Relaxed point defects in Li8TaNb7O24 (R3)

Each is one defect in a periodic cell, named by the atoms that it adds and removes. Nearby atoms may have rearranged, and its site needn't be the most stable one. Unless it was free, the lattice is the bulk crystal's, which may come from another functional.

V in place of one Nb atom (Li16Nb13O48Ta2V, charge -2, atomic moments summing to 1.9 μB), loosely relaxed in r2SCAN:
80
Lattice="-5.1373 -8.8981 0 -10.2746 0 0 0 -5.9321 -9.249" pbc="T T T"
Li -10.228 -5.975 -9.235
O -14.444 -13.226 -8.586
O -9.277 -13.22 -8.569
O -11.919 -12.054 -8.569
O -6.809 -12.03 -8.592
O -9.59 -10.366 -8.584
O -4.442 -10.336 -8.566
O -11.856 -8.781 -8.568
O -6.661 -8.746 -8.644
O -9.373 -7.663 -8.584
O -4.214 -7.568 -8.599
O -7.066 -5.873 -8.606
O -1.863 -5.869 -8.571
Nb -5.141 -11.871 -7.686
Nb -2.56 -7.412 -7.696
Ta -10.272 -11.863 -7.649
V -7.718 -7.385 -7.616
Li -7.71 -13.354 -6.969
Li -5.218 -8.876 -7.018
Li -10.207 -8.846 -7.028
Li -7.692 -4.534 -7.02
O -13.808 -11.763 -6.27
O -8.702 -11.735 -6.279
O -11.171 -10.563 -6.283
O -6.008 -10.568 -6.251
O -8.32 -8.854 -6.308
O -3.278 -8.859 -6.284
O -6.144 -7.246 -6.304
O -8.661 -6.107 -6.295
O -3.452 -6.12 -6.257
O -5.796 -4.385 -6.271
O -0.699 -4.375 -6.261
O -11.288 -7.301 -6.243
Nb -12.864 -10.377 -5.387
Nb -7.7 -10.361 -5.371
Nb -5.137 -5.955 -5.372
Nb -10.275 -5.927 -5.367
Li -7.707 -7.42 -4.77
Li -5.174 -11.868 -4.651
Li -2.561 -7.367 -4.656
Li -5.112 -2.984 -4.653
O -14.417 -10.242 -3.954
O -9.279 -10.241 -3.981
O -11.939 -9.068 -3.977
O -6.786 -9.072 -3.972
O -9.572 -7.359 -3.967
O -4.471 -7.381 -3.96
O -6.733 -5.827 -3.979
O -9.367 -4.617 -3.964
O -7.009 -2.911 -3.96
O -11.841 -5.794 -3.909
O -4.24 -4.649 -3.939
O -1.902 -2.909 -3.936
Nb -10.278 -8.892 -3.063
Nb -7.687 -4.45 -3.072
Ta -5.143 -8.9 -3.025
Nb -2.584 -4.433 -2.98
Li -12.839 -10.386 -2.366
Li -10.315 -5.897 -2.373
Li -5.083 -5.941 -2.352
Li -2.582 -1.547 -2.348
O -13.845 -8.774 -1.676
O -8.667 -8.786 -1.655
O -11.134 -7.599 -1.655
O -6.039 -7.599 -1.665
O -8.402 -5.895 -1.66
O -6.132 -4.369 -1.67
O -8.582 -3.159 -1.661
O -5.799 -1.425 -1.69
O -0.67 -1.407 -1.662
O -3.222 -5.905 -1.607
O -11.248 -4.297 -1.615
O -3.472 -3.17 -1.615
Nb -7.724 -7.412 -0.752
Nb -12.794 -7.489 -0.693
Nb -5.245 -2.971 -0.692
Nb -10.216 -2.911 -0.699
Li -2.567 -4.465 -0.098
Li -7.714 -4.4 -0.019
Li -5.175 -0.022 -0.005

V in place of one Nb atom (Li16Nb13O48Ta2V, charge -3, atomic moments summing to 2.8 μB), loosely relaxed in r2SCAN:
80
Lattice="-5.1373 -8.8981 0 -10.2746 0 0 0 -5.9321 -9.249" pbc="T T T"
Li -7.714 -10.318 -9.246
Li -10.219 -5.964 -9.231
O -14.451 -13.214 -8.594
O -9.286 -13.227 -8.578
O -11.923 -12.039 -8.57
O -6.818 -12.023 -8.595
O -9.593 -10.374 -8.591
O -4.44 -10.336 -8.566
O -11.878 -8.788 -8.576
O -6.661 -8.728 -8.641
O -9.405 -7.661 -8.624
O -4.216 -7.562 -8.591
O -1.859 -5.866 -8.577
O -7.072 -5.847 -8.634
Nb -5.153 -11.871 -7.671
Nb -2.556 -7.404 -7.689
Ta -10.269 -11.871 -7.646
V -7.7 -7.426 -7.553
Li -7.701 -13.356 -6.956
Li -5.219 -8.873 -7.02
Li -10.196 -8.845 -7.017
Li -7.685 -4.555 -7.026
O -13.802 -11.766 -6.272
O -8.709 -11.755 -6.29
O -11.171 -10.552 -6.289
O -6.006 -10.568 -6.258
O -8.323 -8.888 -6.306
O -3.283 -8.86 -6.284
O -11.281 -7.314 -6.254
O -6.104 -7.23 -6.298
O -8.661 -6.137 -6.312
O -3.429 -6.116 -6.255
O -5.804 -4.376 -6.271
O -0.687 -4.38 -6.269
Nb -12.86 -10.38 -5.39
Nb -10.262 -5.94 -5.354
Nb -5.123 -5.945 -5.358
Nb -7.709 -10.384 -5.35
Li -7.697 -7.432 -4.773
Li -5.179 -11.871 -4.656
Li -2.56 -7.368 -4.655
Li -5.108 -2.999 -4.634
O -14.421 -10.246 -3.961
O -9.284 -10.238 -3.988
O -11.947 -9.066 -3.98
O -6.784 -9.06 -3.974
O -9.565 -7.369 -3.976
O -4.462 -7.38 -3.961
O -6.735 -5.824 -3.978
O -9.362 -4.623 -3.973
O -7.009 -2.904 -3.959
O -11.844 -5.799 -3.93
O -4.242 -4.638 -3.929
O -1.897 -2.913 -3.938
Nb -7.683 -4.444 -3.061
Nb -10.293 -8.894 -3.046
Ta -5.14 -8.905 -3.025
Nb -2.57 -4.45 -2.952
Li -12.845 -10.386 -2.352
Li -10.319 -5.883 -2.365
Li -5.07 -5.925 -2.355
Li -2.58 -1.549 -2.363
O -13.849 -8.765 -1.691
O -8.663 -8.788 -1.658
O -11.132 -7.585 -1.672
O -6.042 -7.586 -1.672
O -8.41 -5.902 -1.667
O -6.141 -4.37 -1.667
O -8.592 -3.165 -1.668
O -5.8 -1.423 -1.691
O -0.687 -1.399 -1.681
O -3.236 -5.883 -1.614
O -11.264 -4.305 -1.623
O -3.478 -3.146 -1.624
Nb -7.723 -7.414 -0.756
Nb -12.783 -7.502 -0.665
Nb -5.235 -2.977 -0.675
Nb -10.217 -2.882 -0.676
Li -2.566 -4.465 -0.113
Li -5.185 -0.024 -0.002

V in place of one Nb atom (Li16Nb13O48Ta2V, charge -1, atomic moments summing to 0.9 μB), loosely relaxed in r2SCAN:
80
Lattice="-5.1373 -8.8981 0 -10.2746 0 0 0 -5.9321 -9.249" pbc="T T T"
Li -7.695 -10.311 -9.243
O -14.434 -13.215 -8.588
O -9.272 -13.208 -8.572
O -11.913 -12.049 -8.577
O -6.805 -12.026 -8.588
O -9.591 -10.331 -8.565
O -4.456 -10.316 -8.559
O -11.81 -8.759 -8.572
O -6.667 -8.674 -8.586
O -9.266 -7.603 -8.55
O -4.195 -7.569 -8.604
O -7.067 -5.894 -8.6
O -1.857 -5.863 -8.57
Nb -5.139 -11.864 -7.689
V -7.765 -7.398 -7.687
Nb -2.55 -7.402 -7.692
Ta -10.263 -11.859 -7.647
Li -7.701 -13.344 -6.977
Li -10.217 -8.881 -7.001
Li -5.217 -8.868 -7.036
Li -7.689 -4.521 -7.032
O -13.807 -11.763 -6.272
O -8.7 -11.733 -6.276
O -11.169 -10.57 -6.276
O -8.314 -8.854 -6.328
O -3.259 -8.854 -6.289
O -11.256 -7.296 -6.257
O -6.172 -7.247 -6.318
O -8.613 -6.143 -6.316
O -3.456 -6.122 -6.26
O -5.797 -4.387 -6.285
O -0.68 -4.388 -6.267
O -6.005 -10.577 -6.241
Nb -12.868 -10.378 -5.386
Nb -7.691 -10.347 -5.385
Nb -5.158 -5.97 -5.403
Nb -10.244 -5.93 -5.392
Li -7.696 -7.429 -4.785
Li -10.256 -11.868 -4.668
Li -5.167 -11.863 -4.668
Li -2.563 -7.386 -4.672
O -9.274 -10.245 -3.979
O -11.932 -9.067 -3.975
O -6.788 -9.09 -3.957
O -9.567 -7.354 -3.968
O -4.477 -7.377 -3.969
O -6.723 -5.814 -3.973
O -9.365 -4.623 -3.965
O -4.259 -4.644 -3.951
O -7.011 -2.911 -3.951
O -14.41 -10.243 -3.95
O -11.839 -5.797 -3.943
O -1.907 -2.922 -3.931
Nb -10.269 -8.889 -3.076
Nb -7.688 -4.45 -3.068
Ta -5.133 -8.895 -3.03
Nb -2.607 -4.46 -3.04
Li -12.841 -10.379 -2.362
Li -10.289 -5.937 -2.411
Li -5.103 -5.943 -2.352
Li -2.571 -1.539 -2.369
O -13.843 -8.762 -1.669
O -8.669 -8.785 -1.655
O -6.035 -7.612 -1.654
O -8.397 -5.89 -1.662
O -5.799 -1.425 -1.687
O -11.134 -7.603 -1.65
O -3.212 -5.898 -1.619
O -11.228 -4.323 -1.644
O -6.136 -4.345 -1.633
O -3.475 -3.171 -1.611
O -8.578 -3.149 -1.631
O -0.643 -1.425 -1.633
Nb -7.73 -7.408 -0.752
Nb -12.789 -7.474 -0.696
Nb -10.254 -2.995 -0.743
Nb -5.208 -2.951 -0.707
Li -2.59 -4.467 -0.083
Li -15.38 -8.898 -0.044
Li -5.178 -0.02 -0.014

V in place of one Nb atom (Li16Nb13O48Ta2V, charge +1, atomic moments summing to 0.8 μB), loosely relaxed in r2SCAN:
80
Lattice="-5.1373 -8.8981 0 -10.2746 0 0 0 -5.9321 -9.249" pbc="T T T"
O -14.392 -13.221 -8.569
O -9.269 -13.215 -8.562
O -11.922 -12.105 -8.572
O -6.792 -12.042 -8.587
O -9.615 -10.341 -8.58
O -4.47 -10.306 -8.574
O -11.807 -8.756 -8.576
O -9.244 -7.606 -8.552
O -4.234 -7.603 -8.575
O -1.871 -5.872 -8.576
O -6.778 -8.676 -8.535
O -7.084 -6.009 -8.548
V -7.703 -7.432 -7.768
Nb -5.14 -11.857 -7.68
Nb -2.557 -7.4 -7.686
Ta -10.255 -11.869 -7.641
Li -7.69 -13.346 -6.995
Li -10.24 -8.886 -6.987
Li -5.158 -8.861 -7.02
Li -7.712 -4.499 -6.981
O -13.821 -11.752 -6.263
O -8.687 -11.693 -6.301
O -11.172 -10.58 -6.284
O -6.016 -10.557 -6.269
O -8.31 -8.796 -6.312
O -3.252 -8.846 -6.276
O -11.261 -7.305 -6.268
O -6.162 -7.228 -6.344
O -8.604 -6.18 -6.319
O -3.453 -6.116 -6.26
O -5.786 -4.379 -6.271
O -0.664 -4.401 -6.276
Nb -12.863 -10.374 -5.374
Nb -7.677 -10.31 -5.375
Nb -10.236 -5.951 -5.403
Nb -5.133 -5.964 -5.375
Li -7.699 -7.397 -4.754
Li -10.275 -11.851 -4.653
Li -5.123 -11.862 -4.683
Li -2.562 -7.417 -4.687
O -9.269 -10.243 -3.978
O -11.934 -9.078 -3.961
O -6.789 -9.088 -3.953
O -4.481 -7.378 -3.975
O -11.852 -5.821 -3.956
O -6.701 -5.802 -3.959
O -9.365 -4.636 -3.971
O -4.242 -4.623 -3.963
O -1.875 -2.917 -3.978
O -14.414 -10.238 -3.946
O -9.59 -7.354 -3.945
O -7.019 -2.905 -3.944
Nb -10.273 -8.898 -3.064
Nb -2.558 -4.455 -3.113
Nb -7.702 -4.444 -3.067
Ta -5.132 -8.907 -3.016
Li -12.836 -10.387 -2.351
Li -7.694 -10.38 -2.378
Li -10.271 -5.951 -2.394
Li -5.161 -5.924 -2.374
O -6.027 -7.615 -1.651
O -3.254 -5.881 -1.65
O -11.262 -4.338 -1.652
O -3.452 -3.144 -1.653
O -13.845 -8.771 -1.648
O -8.682 -8.783 -1.646
O -11.173 -7.623 -1.605
O -8.385 -5.878 -1.644
O -6.134 -4.313 -1.614
O -8.594 -3.154 -1.625
O -5.809 -1.426 -1.636
O -0.651 -1.427 -1.637
Nb -12.86 -7.39 -0.757
Nb -7.723 -7.413 -0.757
Nb -10.279 -3.009 -0.758
Nb -5.102 -2.959 -0.765
Li -7.717 -4.435 -0.059
Li -15.392 -8.889 -0.027
Li -2.562 -4.449 -0.033
Li -5.158 -0.015 -0.024

V in place of one Nb atom (Li16Nb13O48Ta2V, charge +3, atomic moments summing to 0.8 μB), loosely relaxed in r2SCAN:
80
Lattice="-5.1373 -8.8981 0 -10.2746 0 0 0 -5.9321 -9.249" pbc="T T T"
Li -12.87 -10.418 -9.128
O -14.366 -13.223 -8.562
O -9.266 -13.181 -8.582
O -11.907 -12.09 -8.591
O -6.797 -12.041 -8.598
O -4.481 -10.316 -8.576
O -9.617 -10.249 -8.568
O -11.736 -8.727 -8.594
O -6.752 -8.73 -8.585
O -4.214 -7.633 -8.586
O -1.891 -5.86 -8.565
O -6.99 -6.061 -8.518
Nb -5.149 -11.88 -7.692
Ta -10.249 -11.837 -7.659
Nb -2.542 -7.411 -7.704
O -9.182 -6.903 -7.706
V -7.269 -7.463 -7.59
Li -7.732 -13.325 -7.063
Li -12.798 -13.238 -7.094
Li -5.01 -8.991 -6.977
Li -10.283 -8.939 -6.855
O -8.8 -6.247 -6.589
O -13.839 -11.767 -6.268
O -8.704 -11.694 -6.303
O -11.175 -10.619 -6.268
O -6.006 -10.584 -6.267
O -3.211 -8.863 -6.282
O -8.267 -8.77 -6.347
O -6.066 -7.332 -6.332
O -3.471 -6.12 -6.261
O -5.801 -4.422 -6.333
O -0.704 -4.425 -6.28
O -11.297 -7.326 -6.23
Nb -12.87 -10.411 -5.367
Nb -7.686 -10.317 -5.418
Nb -5.087 -5.87 -5.335
Nb -10.607 -5.908 -5.179
Li -10.302 -11.778 -4.706
Li -5.114 -11.837 -4.719
Li -2.693 -7.547 -4.686
Li -7.709 -7.504 -4.492
O -9.262 -10.23 -3.996
O -11.95 -9.102 -3.956
O -4.528 -7.375 -3.954
O -9.624 -7.341 -3.986
O -6.773 -5.829 -4.032
O -9.381 -4.679 -4.039
O -4.313 -4.578 -3.979
O -1.877 -2.975 -4.001
O -14.409 -10.257 -3.947
O -6.787 -9.156 -3.921
O -12.041 -5.883 -3.945
O -7.022 -2.924 -3.942
Nb -10.29 -8.914 -3.081
Nb -7.716 -4.465 -3.101
Ta -5.118 -8.927 -3.012
Nb -2.678 -4.341 -3.041
Li -7.675 -10.298 -2.36
Li -10.217 -6.055 -2.281
Li -5.186 -6 -2.316
Li -7.708 -1.507 -2.341
O -11.256 -4.455 -1.763
O -8.709 -8.764 -1.653
O -8.379 -5.86 -1.653
O -3.287 -5.884 -1.653
O -6.118 -4.323 -1.662
O -13.845 -8.785 -1.621
O -11.178 -7.637 -1.624
O -6.043 -7.645 -1.64
O -8.609 -3.157 -1.609
O -3.409 -3.126 -1.641
O -5.794 -1.452 -1.647
O -0.612 -1.45 -1.577
Nb -10.349 -3.141 -0.854
Nb -12.862 -7.374 -0.775
Nb -7.735 -7.409 -0.755
Nb -5.122 -2.983 -0.774
Li -10.218 -8.898 -0.088
Li -5.213 -8.756 -0.109
Li -7.748 -4.457 -0.08

Y in place of one Ta atom (Li16Nb14O48TaY, charge -2), loosely relaxed in r2SCAN:
80
Lattice="-5.1373 -8.8981 0 -10.2746 0 0 0 -5.9321 -9.249" pbc="T T T"
O -9.145 -13.433 -8.617
O -14.497 -13.268 -8.581
O -12.201 -12.054 -8.621
O -6.815 -12.016 -8.585
O -4.464 -10.325 -8.589
O -9.478 -10.1 -8.618
O -11.869 -8.795 -8.577
O -6.707 -8.764 -8.588
O -4.232 -7.602 -8.596
O -9.376 -7.506 -8.587
O -6.996 -5.881 -8.579
O -1.811 -5.921 -8.584
Y -10.276 -11.863 -7.681
Nb -5.141 -11.88 -7.709
Nb -7.719 -7.397 -7.708
Nb -2.55 -7.407 -7.708
Li -7.724 -13.368 -7.005
Li -12.857 -13.322 -7.013
Li -10.249 -8.902 -7.01
Li -5.139 -8.901 -7.001
O -13.853 -11.744 -6.252
O -6.005 -10.546 -6.262
O -8.382 -8.824 -6.252
O -3.279 -8.826 -6.264
O -11.253 -7.304 -6.267
O -6.127 -7.325 -6.265
O -8.596 -6.098 -6.264
O -0.7 -4.397 -6.269
O -8.591 -11.781 -6.159
O -11.186 -10.448 -6.156
O -3.45 -6.126 -6.248
O -5.911 -4.466 -6.163
Nb -12.877 -10.354 -5.367
Nb -7.671 -10.363 -5.368
Nb -5.145 -5.969 -5.369
Nb -10.278 -5.929 -5.393
Li -10.276 -11.859 -4.708
Li -5.112 -11.82 -4.669
Li -7.683 -7.455 -4.666
Li -2.616 -7.412 -4.664
O -9.296 -10.267 -3.953
O -9.588 -7.354 -3.962
O -11.846 -5.814 -3.959
O -9.383 -4.626 -3.967
O -4.24 -4.612 -3.96
O -7.009 -2.918 -3.958
O -14.405 -10.228 -3.914
O -6.792 -9.108 -3.916
O -11.969 -9.045 -3.917
O -4.491 -7.363 -3.917
O -6.728 -5.844 -3.911
O -1.845 -2.908 -3.914
Nb -10.272 -8.899 -3.08
Nb -7.703 -4.442 -3.081
Nb -2.575 -4.444 -3.08
Ta -5.137 -8.897 -2.954
Li -7.652 -10.382 -2.387
Li -12.87 -10.332 -2.389
Li -5.17 -5.982 -2.39
Li -10.277 -5.933 -2.411
O -8.675 -8.802 -1.709
O -3.292 -5.885 -1.713
O -8.586 -3.109 -1.708
O -13.853 -8.76 -1.622
O -11.147 -7.58 -1.637
O -6.04 -7.618 -1.621
O -8.415 -5.862 -1.642
O -11.264 -4.356 -1.636
O -6.129 -4.329 -1.643
O -3.46 -3.147 -1.64
O -5.822 -1.424 -1.643
O -0.661 -1.418 -1.621
Nb -5.141 -2.963 -0.758
Nb -7.792 -7.419 -0.728
Nb -12.813 -7.336 -0.732
Nb -10.226 -3.032 -0.732
Li -10.256 -8.92 -0.078
Li -5.136 -8.9 -0.115
Li -7.693 -4.42 -0.077
Li -2.596 -4.445 -0.072

Y in place of one Ta atom (Li16Nb14O48TaY), loosely relaxed in r2SCAN:
80
Lattice="-5.1373 -8.8981 0 -10.2746 0 0 0 -5.9321 -9.249" pbc="T T T"
O -10.356 -10.963 -9.198
O -11.731 -11.565 -8.913
O -9.079 -13.466 -8.59
O -6.682 -12.065 -8.593
O -4.414 -10.262 -8.591
O -11.835 -8.78 -8.551
O -6.717 -8.792 -8.592
O -9.365 -7.685 -8.601
O -4.22 -7.59 -8.595
O -7.005 -5.848 -8.575
O -14.165 -13.071 -8.523
O -1.734 -5.939 -8.545
Nb -5.072 -11.775 -7.661
Nb -7.692 -7.405 -7.715
Nb -2.562 -7.392 -7.667
Y -10.234 -12.113 -7.355
Li -7.567 -13.404 -7.038
Li -5.096 -8.87 -7.02
Li -10.336 -8.836 -6.765
Li -7.901 -4.535 -6.848
O -8.411 -11.796 -6.279
O -5.935 -10.493 -6.28
O -8.438 -8.884 -6.334
O -6.157 -7.384 -6.258
O -8.645 -6.195 -6.274
O -3.52 -6.095 -6.285
O -0.59 -4.381 -6.292
O -13.792 -11.727 -6.209
O -3.244 -8.823 -6.24
O -11.306 -7.276 -6.222
O -11.138 -10.502 -6.07
O -6.132 -4.621 -6.145
Nb -7.641 -10.346 -5.408
Nb -12.851 -10.336 -5.302
Nb -5.184 -6.02 -5.338
Nb -10.292 -5.916 -5.335
Li -7.732 -7.439 -4.702
Li -2.584 -7.424 -4.685
Li -15.366 -11.821 -4.614
Li -5.219 -2.864 -4.315
O -9.262 -10.209 -3.982
O -6.778 -9.052 -3.973
O -9.573 -7.344 -3.965
O -11.927 -5.807 -4.039
O -4.344 -4.563 -4.02
O -1.888 -2.868 -4.002
O -14.402 -10.226 -3.861
O -11.944 -9.025 -3.897
O -4.45 -7.349 -3.928
O -6.751 -5.902 -3.864
O -9.396 -4.632 -3.931
O -7.078 -2.903 -3.827
Nb -2.624 -4.425 -3.193
Nb -10.248 -8.85 -3.061
Ta -5.171 -8.848 -3.016
Nb -7.722 -4.511 -3.038
Li -7.712 -10.395 -2.466
Li -7.738 -1.521 -2.357
Li -5.185 -5.966 -2.309
Li -10.268 -5.794 -1.934
O -11.398 -4.118 -1.884
O -8.639 -8.829 -1.704
O -3.263 -5.882 -1.742
O -3.529 -3.128 -1.72
O -0.692 -1.402 -1.672
O -13.787 -8.767 -1.634
O -5.945 -7.669 -1.579
O -11.098 -7.557 -1.591
O -8.314 -5.915 -1.592
O -6.123 -4.322 -1.626
O -5.839 -1.394 -1.644
O -8.658 -3.306 -1.487
Nb -12.832 -7.376 -0.817
Nb -10.389 -2.946 -0.778
Nb -5.15 -2.919 -0.767
Nb -7.745 -7.493 -0.688
Li -7.48 -4.502 -0.2
Li -2.662 -4.272 -0.198
Li -15.341 -8.867 -0.054
Li -10.251 -8.903 -0.072

Y in place of one Ta atom (Li16Nb14O48TaY, charge +2), loosely relaxed in r2SCAN:
80
Lattice="-5.1373 -8.8981 0 -10.2746 0 0 0 -5.9321 -9.249" pbc="T T T"
Li -5.106 -14.548 -9.214
O -11.897 -11.721 -8.991
O -9.115 -13.359 -8.613
O -6.696 -12.068 -8.602
O -6.704 -8.757 -8.6
O -4.15 -7.61 -8.605
O -9.347 -7.426 -8.583
O -1.765 -5.947 -8.57
O -6.996 -5.831 -8.557
O -14.219 -13.11 -8.544
O -4.436 -10.264 -8.546
O -11.65 -8.834 -8.439
Nb -5.09 -11.8 -7.651
Nb -7.592 -7.372 -7.644
Nb -2.526 -7.398 -7.64
Y -10.227 -11.925 -7.472
Li -7.616 -13.377 -7.044
Li -5.073 -8.915 -6.973
Li -7.852 -4.539 -6.861
Li -10.354 -8.826 -6.533
O -8.432 -8.956 -6.415
O -3.232 -8.843 -6.269
O -6.115 -7.347 -6.269
O -3.473 -6.104 -6.305
O -0.617 -4.394 -6.291
O -13.778 -11.761 -6.235
O -8.484 -11.828 -6.205
O -5.953 -10.549 -6.239
O -11.314 -7.251 -6.16
O -8.597 -6.2 -6.205
O -5.991 -4.507 -6.238
O -11.15 -10.509 -6.057
Nb -7.656 -10.372 -5.382
Nb -5.132 -5.946 -5.38
Nb -12.888 -10.357 -5.306
Nb -10.275 -5.887 -5.33
Li -15.396 -11.82 -4.595
Li -12.809 -7.406 -4.642
Li -7.739 -7.383 -4.606
Li -10.367 -11.766 -4.487
O -9.247 -10.258 -3.965
O -6.803 -9.035 -4.003
O -4.45 -7.327 -3.975
O -4.284 -4.561 -4.038
O -14.433 -10.218 -3.901
O -11.957 -9.047 -3.905
O -9.587 -7.357 -3.918
O -11.824 -5.787 -3.893
O -6.715 -5.817 -3.922
O -9.397 -4.624 -3.902
O -1.845 -2.925 -3.873
O -7.081 -2.883 -3.822
Nb -10.269 -8.91 -3.065
Ta -5.177 -8.811 -3.077
Nb -2.664 -4.454 -3.121
Nb -7.711 -4.484 -3.033
Li -7.768 -10.41 -2.46
Li -12.845 -10.408 -2.398
Li -10.199 -6.085 -2.45
Li -5.216 -5.972 -2.297
O -3.289 -5.958 -1.789
O -8.666 -8.828 -1.685
O -0.78 -1.413 -1.747
O -13.871 -8.861 -1.646
O -11.168 -7.663 -1.62
O -5.969 -7.666 -1.615
O -8.336 -5.895 -1.62
O -6.111 -4.319 -1.622
O -3.428 -3.197 -1.624
O -5.81 -1.44 -1.648
O -11.284 -4.255 -1.466
O -8.68 -3.262 -1.429
Nb -12.896 -7.465 -0.853
Nb -5.124 -2.939 -0.75
Nb -7.764 -7.478 -0.716
O -10.774 -5.299 -0.586
Nb -10.246 -2.584 -0.622
Li -7.439 -4.496 -0.2
Li -10.229 -8.881 -0.083
Li -2.664 -4.172 -0.001

Y in place of one Ta atom (Li16Nb14O48TaY, charge +4), loosely relaxed in r2SCAN:
80
Lattice="-5.1373 -8.8981 0 -10.2746 0 0 0 -5.9321 -9.249" pbc="T T T"
Li -5.113 -14.537 -9.171
Li -2.67 -10.071 -9.233
O -11.92 -11.702 -8.996
O -9.15 -13.377 -8.632
O -14.218 -13.085 -8.564
O -6.71 -12.076 -8.617
O -4.44 -10.26 -8.551
O -6.699 -8.742 -8.612
O -4.135 -7.625 -8.611
O -9.339 -7.383 -8.598
O -1.784 -5.934 -8.578
O -6.992 -5.813 -8.553
O -11.618 -8.838 -8.424
Nb -5.107 -11.787 -7.662
Nb -7.588 -7.378 -7.637
Nb -2.527 -7.397 -7.634
Y -10.245 -11.916 -7.451
Li -7.599 -13.383 -7.022
Li -5.074 -8.904 -6.987
Li -7.841 -4.548 -6.835
Li -10.362 -8.814 -6.54
O -8.43 -8.955 -6.433
O -5.945 -10.544 -6.251
O -3.235 -8.841 -6.268
O -6.115 -7.342 -6.273
O -3.482 -6.096 -6.327
O -0.594 -4.379 -6.3
O -13.765 -11.763 -6.244
O -8.475 -11.824 -6.24
O -11.323 -7.239 -6.163
O -8.594 -6.206 -6.202
O -5.99 -4.497 -6.214
O -11.153 -10.507 -6.021
Nb -7.655 -10.373 -5.4
Nb -5.131 -5.95 -5.371
Nb -12.92 -10.351 -5.287
Nb -10.268 -5.888 -5.339
Li -12.794 -7.391 -4.631
Li -7.741 -7.372 -4.63
Li -10.274 -2.95 -4.567
Li -5.256 -2.884 -4.461
O -9.241 -10.271 -3.987
O -6.804 -9.032 -4.017
O -4.448 -7.317 -3.969
O -4.29 -4.561 -4.034
O -14.424 -10.213 -3.891
O -11.943 -9.059 -3.907
O -9.591 -7.369 -3.935
O -11.82 -5.767 -3.9
O -6.734 -5.814 -3.923
O -9.41 -4.633 -3.893
O -1.855 -2.911 -3.888
O -7.108 -2.881 -3.81
Nb -10.213 -8.927 -3.063
Ta -5.192 -8.801 -3.081
Nb -2.678 -4.44 -3.122
Nb -7.724 -4.483 -3.02
Li -7.744 -10.429 -2.455
Li -10.207 -6.086 -2.492
Li -7.685 -1.524 -2.378
Li -5.204 -5.958 -2.285
O -3.259 -5.982 -1.803
O -0.771 -1.415 -1.762
O -8.644 -8.838 -1.699
O -13.875 -8.86 -1.649
O -11.16 -7.657 -1.645
O -5.966 -7.663 -1.619
O -8.353 -5.922 -1.619
O -6.118 -4.318 -1.625
O -3.416 -3.214 -1.621
O -5.793 -1.432 -1.65
O -11.28 -4.273 -1.438
O -8.685 -3.293 -1.401
Nb -12.886 -7.507 -0.831
Nb -5.126 -2.946 -0.758
Nb -7.735 -7.486 -0.727
O -10.814 -5.332 -0.602
Nb -10.234 -2.561 -0.605
Li -7.449 -4.479 -0.183
Li -10.246 -8.922 -0.071

Y in place of one Ta atom (Li16Nb14O48TaY, charge -1, atomic moments summing to 0.9 μB), loosely relaxed in r2SCAN:
80
Lattice="-5.1373 -8.8981 0 -10.2746 0 0 0 -5.9321 -9.249" pbc="T T T"
O -9.132 -13.402 -8.619
O -14.354 -13.183 -8.575
O -12.305 -12.002 -8.587
O -6.762 -12.019 -8.602
O -4.46 -10.289 -8.591
O -9.486 -10.115 -8.618
O -11.864 -8.785 -8.583
O -6.708 -8.751 -8.599
O -4.227 -7.586 -8.61
O -9.366 -7.493 -8.609
O -1.793 -5.905 -8.581
O -6.989 -5.843 -8.587
Nb -5.141 -11.798 -7.674
Nb -7.71 -7.374 -7.723
Nb -2.547 -7.395 -7.717
Y -10.261 -11.86 -7.649
Li -7.699 -13.382 -7.011
Li -10.26 -8.889 -7.016
Li -5.132 -8.863 -7.011
Li -7.724 -4.464 -6.924
O -13.833 -11.732 -6.254
O -6 -10.534 -6.274
O -8.383 -8.835 -6.283
O -3.274 -8.815 -6.273
O -11.253 -7.301 -6.271
O -6.134 -7.315 -6.275
O -8.593 -6.115 -6.262
O -3.447 -6.127 -6.254
O -0.667 -4.392 -6.296
O -8.599 -11.79 -6.19
O -11.182 -10.453 -6.171
O -5.898 -4.462 -6.172
Nb -7.694 -10.355 -5.385
Nb -12.869 -10.33 -5.364
Nb -5.137 -5.975 -5.367
Nb -10.284 -5.928 -5.396
Li -10.285 -11.875 -4.699
Li -15.381 -11.836 -4.656
Li -7.696 -7.425 -4.684
Li -2.613 -7.405 -4.679
O -9.303 -10.264 -3.982
O -9.585 -7.35 -3.96
O -11.84 -5.808 -3.967
O -9.38 -4.629 -3.972
O -4.233 -4.62 -3.963
O -7.011 -2.909 -3.956
O -14.42 -10.227 -3.934
O -6.824 -9.097 -3.944
O -11.966 -9.033 -3.912
O -4.492 -7.382 -3.923
O -6.717 -5.842 -3.918
O -1.85 -2.903 -3.932
Nb -10.255 -8.899 -3.089
Nb -7.698 -4.44 -3.088
Nb -2.569 -4.436 -3.092
Ta -5.187 -8.916 -2.988
Li -12.862 -10.378 -2.424
Li -7.663 -10.399 -2.372
Li -5.179 -5.977 -2.395
Li -10.259 -5.912 -2.428
O -13.836 -8.819 -1.653
O -8.671 -8.802 -1.717
O -3.288 -5.917 -1.732
O -8.595 -3.121 -1.716
O -6.001 -7.635 -1.617
O -11.128 -7.532 -1.608
O -8.396 -5.868 -1.646
O -11.284 -4.379 -1.606
O -6.128 -4.317 -1.646
O -3.468 -3.155 -1.65
O -5.832 -1.394 -1.649
O -0.667 -1.422 -1.641
Nb -12.857 -7.43 -0.846
Nb -5.155 -2.936 -0.774
Nb -7.776 -7.425 -0.743
Nb -10.229 -3.026 -0.736
Li -10.25 -8.908 -0.064
Li -5.134 -8.888 -0.109
Li -7.685 -4.417 -0.085
Li -2.633 -4.369 -0.11
